Relaxed structures: amorphous Ge35Sb16Te49

A learned potential made each cell by melting and quenching, and DFT then relaxed it at 0 K.

A cell of the glass, with its volume free (Ge35Sb16Te49), relaxed in r2SCAN+rVV10:
100
Lattice="14.6668 0 0 0 14.6668 0 0 0 14.6668" pbc="T T T"
Ge 13.332 13.544 0.017
Ge 2.641 14.452 0.141
Sb 7.542 10.072 0.196
Sb 0.332 5.51 0.58
Ge 9.977 13.546 0.617
Sb 2.948 9.698 0.77
Te 0.545 11.86 0.999
Sb 11.618 2.966 1.159
Te 11.681 10.607 1.186
Te 5.179 7.894 1.415
Ge 9.727 8.879 1.529
Te 9.392 4.737 1.634
Te 7.431 13.071 1.579
Te 2.93 4.36 1.658
Sb 0.639 8.024 2.035
Sb 11.293 6.738 2.484
Ge 2.792 14.163 2.607
Te 13.498 4.342 2.725
Te 11.333 14.043 3.004
Te 4.02 11.879 3.112
Ge 3.526 6.51 3.292
Ge 7.361 6.812 3.356
Ge 11.171 1.948 3.615
Ge 12.995 10.968 3.605
Te 4.605 1.191 3.77
Te 0.68 0.046 3.981
Ge 9.235 9.368 3.96
Ge 9.142 12.969 4.209
Te 13.562 8.323 4.266
Te 6.652 9.424 4.445
Te 8.738 2.425 4.471
Te 5.644 5.119 4.48
Te 1.627 4.094 4.969
Te 9.72 6.909 4.959
Ge 2.116 11.515 5.063
Sb 5.81 13.527 5.083
Ge 13.043 2.017 5.337
Te 10.756 11.006 5.35
Te 2.966 8.903 5.527
Ge 2.45 1.45 5.625
Ge 9.136 0.242 5.876
Ge 6.479 2.837 6.658
Te 11.759 0.033 6.761
Te 12.32 4.239 6.779
Ge 6.951 10.674 6.891
Te 3.615 13.02 6.923
Te 14.104 11.632 7.036
Sb 3.518 5.57 7.07
Ge 7.031 6.738 7.142
Ge 0.194 4.165 7.206
Te 7.106 0.241 7.544
Ge 0.538 8.855 7.465
Sb 4.453 10.03 7.884
Te 12.37 8.307 7.975
Te 8.606 8.801 7.996
Te 4.245 3.023 8.136
Te 0.631 1.708 8.223
Te 8.215 4.431 8.211
Te 1.179 6.019 8.788
Ge 1.245 12.631 8.781
Ge 12.919 0.804 9.027
Te 5.078 7.268 8.994
Ge 12.581 10.669 9.057
Te 10.34 12.281 9.184
Te 1.536 10.155 9.924
Sb 11.208 2.592 10.113
Sb 10.882 6.715 10.11
Te 5.742 11.755 10.093
Ge 14.283 13.828 10.388
Sb 8.344 10.26 10.554
Ge 7.207 4.314 10.716
Te 6.902 1.69 10.951
Te 3.363 14.375 11.036
Sb 0.974 1.341 11.374
Sb 13.469 6.331 11.387
Sb 13.757 10.033 11.518
Ge 4.548 9.81 11.628
Ge 10.995 12.932 11.636
Te 3.183 3.992 11.702
Te 13.238 3.554 11.846
Te 10.655 8.899 11.83
Ge 5.315 5.665 11.951
Ge 4.571 1.817 12.072
Te 9.493 4.753 12.09
Ge 13.383 12.562 12.307
Te 6.896 8.453 12.449
Sb 11.153 0.818 12.451
Te 8.851 12.006 12.965
Ge 2.207 12.654 13.109
Te 1.864 8.003 13.4
Ge 6.82 14.074 13.737
Te 4.598 11.51 13.78
Ge 8.486 6.246 14.14
Te 12.459 6.788 14.064
Te 8.959 1.255 14.187
Te 6.432 4.481 14.237
Te 0.371 1.119 14.376
Ge 4.047 6.006 14.388
Ge 13.98 9.188 14.545
Te 4.774 1.388 14.661

A cell of the glass, with its volume free (Ge35Sb16Te49), relaxed in r2SCAN+rVV10:
100
Lattice="14.6392 0 0 0 14.6392 0 0 0 14.6392" pbc="T T T"
Te 11.963 3.82 0.192
Ge 5.729 2.952 0.524
Te 7.024 13.19 0.629
Ge 10.027 6.959 0.915
Te 8.932 9.493 1.112
Ge 1.394 9.727 1.114
Ge 2.104 13.542 1.323
Sb 6.014 9.3 1.389
Ge 14.53 12.513 1.389
Sb 6.291 6.416 1.733
Te 12.803 14.438 1.683
Te 12.346 7.746 1.805
Te 9.305 1.81 1.914
Te 3.067 7.838 1.9
Sb 6.637 0.957 2.146
Ge 13.218 5.303 2.13
Ge 10.838 12.671 2.074
Ge 1.16 5.005 2.328
Te 4.038 3.809 2.476
Ge 14.263 10.519 2.814
Te 8.75 5.741 2.892
Te 3.616 13.982 3.408
Te 0.499 2.423 3.456
Ge 9.837 14.449 3.472
Ge 11.937 11.18 3.778
Te 5.851 10.445 3.912
Ge 3.096 1.878 4.034
Te 12.054 4.644 4.448
Ge 0.457 7.332 4.357
Sb 2.823 8.745 4.648
Te 10.144 9.44 4.64
Sb 11.902 0.821 4.803
Sb 1.254 11.193 4.84
Te 6.403 2.462 4.851
Te 7.889 13.569 5.043
Ge 7.165 8.429 5.255
Te 5.058 6.651 5.57
Ge 14.205 3.647 5.681
Te 1.439 5.472 6.015
Te 12.281 12.819 5.958
Te 14.019 9.304 6.131
Te 0.871 0.146 6.647
Ge 3.133 1.519 6.55
Te 10.107 2.37 6.569
Ge 11.412 7.924 6.591
Ge 7.64 1.047 6.81
Sb 6.362 4.506 6.826
Sb 9.446 11.631 6.841
Te 9.142 6.397 7.02
Te 6.845 10.068 7.467
Te 4.774 14.34 7.488
Ge 13.816 1.968 7.631
Te 2.841 9.676 7.947
Te 3.913 3.543 8.105
Ge 11.562 0.689 8.281
Sb 0.599 7.894 8.414
Te 12.898 5.649 8.804
Te 10.841 9.562 8.816
Ge 0.437 12.056 8.752
Ge 10.368 4.499 8.986
Te 9.015 13.589 9
Sb 8.334 8.238 9.166
Sb 4.549 7.887 9.407
Ge 5.477 1.39 9.613
Te 0.71 2.599 9.705
Ge 7.803 2.775 9.782
Sb 4.546 11.853 9.789
Te 6.461 5.102 10.003
Te 13.08 13.478 10.092
Te 14.093 9.852 10.238
Te 11.264 2.245 10.519
Te 2.444 6.201 10.518
Te 2.153 13.201 10.599
Sb 10.533 12.126 10.926
Te 6.265 13.726 11.248
Ge 12.79 6.593 11.347
Te 10.114 6.011 11.395
Te 3.721 2.272 11.526
Ge 13.646 2.27 11.64
Te 7.662 10.321 11.644
Sb 4.828 9.672 11.742
Sb 1.409 10.786 12.188
Te 7.729 2.489 12.503
Ge 5.593 4.17 12.503
Ge 13.254 14.45 12.636
Ge 13.572 4.494 12.832
Te 10.553 14.273 12.917
Ge 9.022 8.507 13.189
Sb 2.668 6.933 13.28
Te 6.906 6.771 13.553
Te 12.122 10.558 13.626
Ge 14.133 12.23 13.573
Ge 5.094 13.705 13.616
Te 0.252 8.347 13.724
Ge 9.303 4.952 13.836
Ge 4.198 1.357 13.955
Te 1.373 4.491 14.099
Ge 9.913 12.05 14.417
Te 3.399 11.755 14.494
Te 1.675 1.024 14.59

A cell of the glass, with its volume free (Ge35Sb16Te49), relaxed in r2SCAN+rVV10:
100
Lattice="14.5635 0 0 0 14.5635 0 0 0 14.5635" pbc="T T T"
Te 2.651 4.25 0.035
Te 1.246 0.47 0.381
Te 5.643 7.951 0.398
Ge 0.299 3.047 0.473
Ge 9.335 1.489 0.67
Ge 10.949 10.83 0.74
Te 11.757 0.525 0.879
Te 7.148 4.509 0.915
Ge 14.454 9.583 1.065
Te 5.157 1.162 1.205
Te 11.252 4.644 1.407
Te 11.944 8.709 1.968
Ge 8.1 10.171 2.158
Te 1.344 7.159 2.254
Ge 3.859 8.006 2.302
Ge 5.889 11.374 2.253
Sb 9.549 12.508 2.407
Ge 2.893 0.694 2.499
Ge 4.844 3.695 2.53
Ge 13.672 4.088 2.512
Sb 7.44 6.909 2.524
Sb 8.711 3.072 2.856
Ge 12.674 1.8 3.018
Ge 12.916 12.184 3.16
Te 3.727 10.349 3.431
Te 2.178 2.927 3.692
Te 14.292 14.438 3.841
Te 4.982 6.326 4.115
Te 6.118 13.368 4.061
Te 6.368 2.525 4.606
Te 0.048 10.64 4.633
Sb 3.287 13.591 4.611
Te 7.689 9.439 4.682
Te 9.141 5.655 4.9
Te 10.911 11.998 4.933
Te 10.922 2.108 4.961
Sb 1.386 6.351 5.019
Te 13.145 6.443 5.078
Ge 12.296 9.093 5.06
Ge 3.241 1.6 5.88
Ge 9.789 8.179 5.951
Ge 4.82 8.79 6.015
Ge 6.861 4.856 6.111
Ge 7.449 11.862 6.124
Te 0.656 0.796 6.75
Te 2.097 8.531 6.675
Sb 13.781 3.284 6.83
Ge 11.565 0.279 6.926
Sb 13.644 11.985 7.132
Te 3.331 4.478 7.311
Te 5.182 11.237 7.542
Te 9.08 13.97 7.557
Te 12.871 9.366 7.983
Te 5.144 0.825 8.128
Te 5.925 7.13 8.108
Te 1.733 11.906 8.077
Te 8.663 9.305 8.302
Te 8.195 3.322 8.437
Te 11.117 6.184 8.377
Ge 1.038 4.049 8.663
Sb 12.355 2.04 8.982
Ge 3.173 6.925 9.053
Ge 4.562 3.133 9.275
Ge 10.806 10.738 9.263
Sb 2.15 14.435 9.36
Ge 10.537 3.926 9.58
Ge 5.867 9.478 9.581
Te 0.336 6.287 9.693
Sb 7.744 0.692 9.776
Te 12.53 12.839 10.016
Ge 9.566 7.459 10.058
Te 3.048 9.61 10.361
Ge 6.408 4.502 10.47
Te 7.818 12.208 10.734
Te 2.306 2.726 10.775
Te 0.09 14.291 11.401
Te 10.331 0.841 11.466
Sb 11.091 9.198 11.506
Te 3.979 13.588 11.487
Te 4.194 6.042 11.618
Sb 13.755 10.472 11.573
Ge 8.057 6.356 11.799
Ge 1.874 11.962 11.817
Ge 9.936 4.66 11.935
Ge 1.656 5.099 12.065
Te 6.461 2.4 12.271
Ge 9.826 12.925 12.45
Te 13.581 3.163 12.705
Sb 6.744 10.463 12.699
Ge 9.022 2.586 12.983
Sb 3.138 8.521 13
Te 0.261 8.018 13.293
Sb 12.074 5.476 13.389
Ge 9.39 9.92 13.489
Ge 3.489 1.732 13.604
Te 13.129 11.826 14.038
Te 9.127 7.396 14.2
Te 2.547 11.258 14.37
Sb 5.19 12.453 14.366
Te 8.125 13.793 14.427

A cell of the glass, with its volume free (Ge35Sb16Te49), relaxed in r2SCAN+rVV10:
100
Lattice="14.6449 0 0 0 14.6449 0 0 0 14.6449" pbc="T T T"
Te 9.905 2.434 0.036
Ge 0.501 2.889 0.145
Te 7.113 5.13 0.086
Ge 1.427 0.621 0.213
Te 2.487 4.869 0.194
Ge 0.229 12.766 0.239
Te 8.194 13.053 0.22
Ge 8.872 8.552 0.49
Te 12.225 14.053 1.094
Ge 4.731 3.466 1.231
Ge 6.563 7.543 1.283
Ge 10.043 10.41 1.707
Te 0.115 7.258 1.809
Ge 9.482 0.567 2.052
Te 3.086 1.205 2.189
Ge 2.584 8.279 2.15
Te 6.887 1.602 2.287
Te 13.614 2.978 2.266
Sb 8.639 4.326 2.394
Te 11.073 5.928 2.46
Sb 12.536 9.516 2.539
Te 5.975 10.524 2.492
Ge 6.431 13.545 2.672
Te 1.995 10.925 3.21
Ge 4.804 4.704 3.544
Ge 0.738 5.189 3.5
Sb 0.49 0.881 3.584
Ge 8.451 10.594 3.677
Te 12.787 12.064 3.906
Te 7.047 6.081 4.044
Te 10.503 2.169 4.189
Te 8.756 13.22 4.158
Ge 4.306 11.253 4.409
Te 3.122 6.554 4.473
Te 4.82 13.76 5.039
Ge 12.195 8.258 5.201
Te 13.333 5.772 5.281
Ge 0.214 10.827 5.427
Sb 12.52 0.673 5.465
Ge 7.635 1.947 5.572
Te 1.419 2.592 5.627
Te 4.977 3.134 5.732
Te 9.771 7.679 6.147
Ge 11.108 11.46 6.07
Ge 8.671 10.181 6.362
Ge 6.964 12.715 6.493
Ge 4.452 10.169 6.639
Te 1.088 13.155 6.566
Te 6.368 8.439 6.712
Ge 6.456 5.197 6.752
Te 8.966 3.974 6.922
Sb 13.645 2.923 7.047
Te 2.154 9.054 7.155
Te 12.796 9.775 7.507
Sb 11.301 13.757 7.579
Te 7.642 0.3 7.799
Ge 3.824 6.988 7.833
Sb 14.476 7.065 8.111
Te 1.835 4.936 8.327
Ge 13.833 13.391 8.377
Te 5.138 11.804 8.622
Te 3.356 1.08 8.773
Te 12.119 5.625 8.762
Ge 10.617 8.291 8.879
Te 9.142 10.823 9.11
Te 13.98 1.206 9.486
Ge 8.43 4.294 9.522
Te 5.818 4.466 9.622
Sb 6.523 9.562 9.871
Sb 2.161 11.603 9.925
Sb 5.786 1.497 10.145
Te 3.912 7.69 10.458
Sb 13.936 11.719 10.51
Ge 1.673 1.955 10.62
Te 10.247 2.69 10.651
Te 8.855 6.634 10.737
Ge 0.077 8.014 10.666
Ge 2.013 4.444 10.939
Te 12.242 8.697 11.41
Ge 2.051 9.374 11.426
Te 5.939 13.431 11.433
Sb 10.043 14.593 11.425
Sb 11.58 5.881 11.589
Ge 3.311 13.106 11.928
Te 0.242 5.953 12.255
Ge 4.048 4.878 12.438
Te 14.199 13.78 12.39
Ge 2.483 0.709 12.612
Te 8.922 9.571 12.674
Sb 6.275 10.521 12.722
Te 4.66 2.198 12.837
Te 13.299 2.997 12.872
Sb 7.925 0.707 13.294
Ge 11.777 0.872 13.477
Te 5.086 8.078 13.661
Ge 2.529 9.276 14.005
Sb 10.987 11.888 14.221
Te 3.119 11.893 14.293
Te 13.603 10.313 14.516
Te 11.045 7.135 14.618

A cell of the glass, with its volume free (Ge35Sb16Te49), relaxed in r2SCAN+rVV10:
100
Lattice="14.6164 0 0 0 14.6164 0 0 0 14.6164" pbc="T T T"
Te 13.048 12.778 0.037
Ge 9.793 11.895 0.104
Sb 6.13 13.604 0.093
Sb 0.399 9.412 0.154
Te 7.172 10.876 0.18
Te 8.753 0.142 0.56
Ge 14.238 0.474 0.559
Te 1.786 6.949 0.706
Sb 12.311 2.304 0.908
Te 8.775 7.474 1.109
Ge 11.334 8.673 1.097
Ge 7.68 2.494 1.378
Ge 10.514 5.371 1.356
Te 2.295 10.944 1.565
Sb 4.003 8.527 1.686
Ge 1.825 3.394 1.862
Te 5.224 5.411 2.001
Ge 5.211 2.295 2.179
Te 1.512 0.627 2.396
Ge 12.221 12.595 2.522
Te 13.861 3.918 2.602
Te 10.338 10.814 2.679
Te 5.214 14.03 2.747
Te 9.147 3.534 3.388
Ge 11.779 6.416 3.483
Te 13.607 8.381 3.64
Te 6.405 9.912 3.674
Te 10.949 14.584 3.655
Ge 2.874 8.166 4.101
Te 14.242 12.207 4.122
Ge 7.714 5.922 4.175
Ge 0.888 6.585 4.316
Te 3.038 3.333 4.632
Sb 7.406 12.354 4.686
Ge 0.939 1.749 4.969
Sb 7.091 2.404 5.194
Te 9.902 7.358 5.201
Te 2.746 10.584 5.169
Te 4.608 6.85 5.525
Sb 12.99 14.438 5.65
Ge 11.623 5.188 5.708
Ge 4.374 0.398 5.864
Ge 6.64 8.599 6.03
Sb 12.885 10.279 6.027
Ge 14.137 3.587 6.228
Te 9.363 1.213 6.446
Te 8.978 10.727 6.45
Te 1.835 14.38 6.634
Te 7.374 4.762 6.679
Ge 4.748 10.11 6.843
Te 0.826 7.179 6.981
Te 5.665 12.744 6.983
Ge 3.87 4.209 7.289
Ge 10.209 3.697 7.422
Ge 0.804 9.929 7.368
Ge 12.912 6.4 7.513
Te 12.572 2.138 7.863
Te 12.198 12.736 7.859
Ge 9.525 12.658 8.095
Te 5.014 1.769 8.164
Te 1.371 3.715 8.287
Te 11.64 8.533 8.411
Ge 8.002 0.066 8.698
Ge 0.861 1.103 8.979
Te 3.418 9.366 9.024
Te 0.71 12.605 9.403
Ge 14.035 9.037 9.494
Te 7.55 7.73 9.562
Sb 13.219 4.83 9.747
Ge 7.085 10.387 10.11
Te 10.393 5.072 10.226
Ge 5.001 7.555 10.161
Sb 3.462 12.865 10.217
Te 4.297 4.939 10.256
Te 9.722 11.103 10.257
Sb 3.26 1.158 10.405
Sb 7.08 4.173 10.494
Te 9.864 0.819 10.62
Te 14.515 7.013 11.135
Te 6.543 13.639 11.241
Te 13.841 11.103 11.278
Te 13.419 0.767 11.58
Ge 10.879 7.269 11.992
Ge 9.159 13.163 12.031
Sb 7.464 1.695 12.198
Sb 1.747 9.838 12.218
Ge 7.236 9.431 12.508
Te 4.702 8.355 12.744
Sb 12.875 3.422 12.856
Ge 7.094 5.312 12.914
Ge 2.99 5.974 12.88
Sb 1.207 0.782 12.982
Te 2.912 12.3 12.998
Ge 8.545 7.339 13.055
Te 11.175 9.966 13.35
Te 1.073 3.643 13.504
Te 8.971 3.739 13.973
Te 4.718 2.147 14.053
Ge 4.944 4.847 14.114
Te 12.319 6.253 14.116

A cell of the glass, with its volume free (Ge35Sb16Te49), relaxed in r2SCAN+rVV10:
100
Lattice="14.6856 0 0 0 14.6856 0 0 0 14.6856" pbc="T T T"
Sb 8.754 3.686 0.319
Sb 0.726 10.119 0.632
Te 1.877 2.444 0.729
Ge 0.374 4.599 0.893
Te 9.649 7.886 0.85
Ge 8.357 0.812 1.029
Te 6.572 10.892 1.088
Te 2.763 8.264 1.23
Te 2.742 13.447 1.226
Te 13.458 8.251 1.498
Ge 0.457 0.3 1.818
Te 10.421 13.904 1.835
Sb 11.15 4.314 1.895
Sb 7.122 6.504 1.987
Te 4.311 5.299 2.317
Te 12.769 2.143 2.845
Ge 3.636 2.647 2.826
Te 6.428 0.491 2.908
Ge 6.659 8.988 2.901
Sb 1.669 11.473 3.011
Te 10.442 10.661 3.124
Sb 5.262 12.526 3.095
Sb 14.255 4.657 3.489
Te 14.014 12.713 3.791
Te 1.155 7.404 4.147
Sb 11.392 8.134 4.199
Ge 3.673 6.64 4.52
Ge 8.325 9.9 4.464
Ge 0.88 0.389 4.637
Te 4.693 9.064 4.605
Te 9.15 2.535 4.725
Te 1.786 3.364 4.657
Ge 8.361 14.544 4.867
Te 7.696 6.019 5.207
Te 6.925 11.854 5.417
Te 3.218 13.725 5.407
Sb 5.301 3.222 5.544
Te 11.199 13.602 5.794
Ge 9.231 8.07 5.867
Sb 11.516 1.754 6.091
Te 12.474 9.82 6.16
Te 11.883 5.627 6.408
Ge 4.139 5.388 6.632
Ge 4.487 0.956 6.659
Ge 0.874 7.358 6.766
Ge 13.897 3.797 7.085
Te 14.591 0.703 7.169
Te 2.059 9.615 7.195
Ge 13.211 7.643 7.337
Te 6.931 0.173 7.371
Ge 0.206 12.688 7.385
Sb 7.525 2.991 7.559
Ge 6.386 5.936 7.658
Te 1.818 5.251 7.999
Te 6.49 8.557 8.137
Ge 9.168 8.365 8.385
Ge 10.964 13.501 8.413
Te 10.401 1.346 8.816
Te 3.085 1.307 8.88
Te 4.528 11.869 8.948
Te 8.848 12.125 9.033
Ge 2.252 13.369 8.953
Te 9.534 5.87 9.415
Te 13.128 12.394 9.473
Ge 3.118 9.684 9.603
Te 13.37 3.844 9.755
Te 13.093 8.173 9.859
Ge 10.346 10.061 10.002
Te 6.416 3.307 10.217
Ge 11.959 5.906 10.502
Sb 5.219 0.842 10.75
Ge 5.078 8.416 10.732
Te 3.665 6.077 10.807
Ge 8.425 0.309 11.644
Sb 1.403 10.387 11.641
Sb 14.02 1.047 11.68
Ge 4.774 12.478 11.692
Te 2.133 13.312 11.659
Te 1.561 2.843 11.794
Sb 7.674 6.791 11.848
Te 8.217 9.638 11.843
Te 0.732 7.27 12.328
Te 10.48 13.302 12.307
Te 9.679 2.765 12.398
Te 12.288 10.362 12.899
Ge 3.6 1.364 12.968
Ge 11.827 6.001 12.982
Te 3.877 10.174 12.967
Ge 12.129 2.148 13.33
Ge 4.112 5.582 13.354
Ge 13.136 7.997 13.601
Ge 9.483 6.027 13.682
Te 6.834 14.443 13.798
Te 5.286 3.337 13.891
Te 14.138 13.93 14.04
Te 5.898 7.398 14.16
Sb 9.699 10.553 14.215
Ge 11.601 14.608 14.301
Ge 12.807 4.259 14.464
Ge 1.942 6.268 14.45
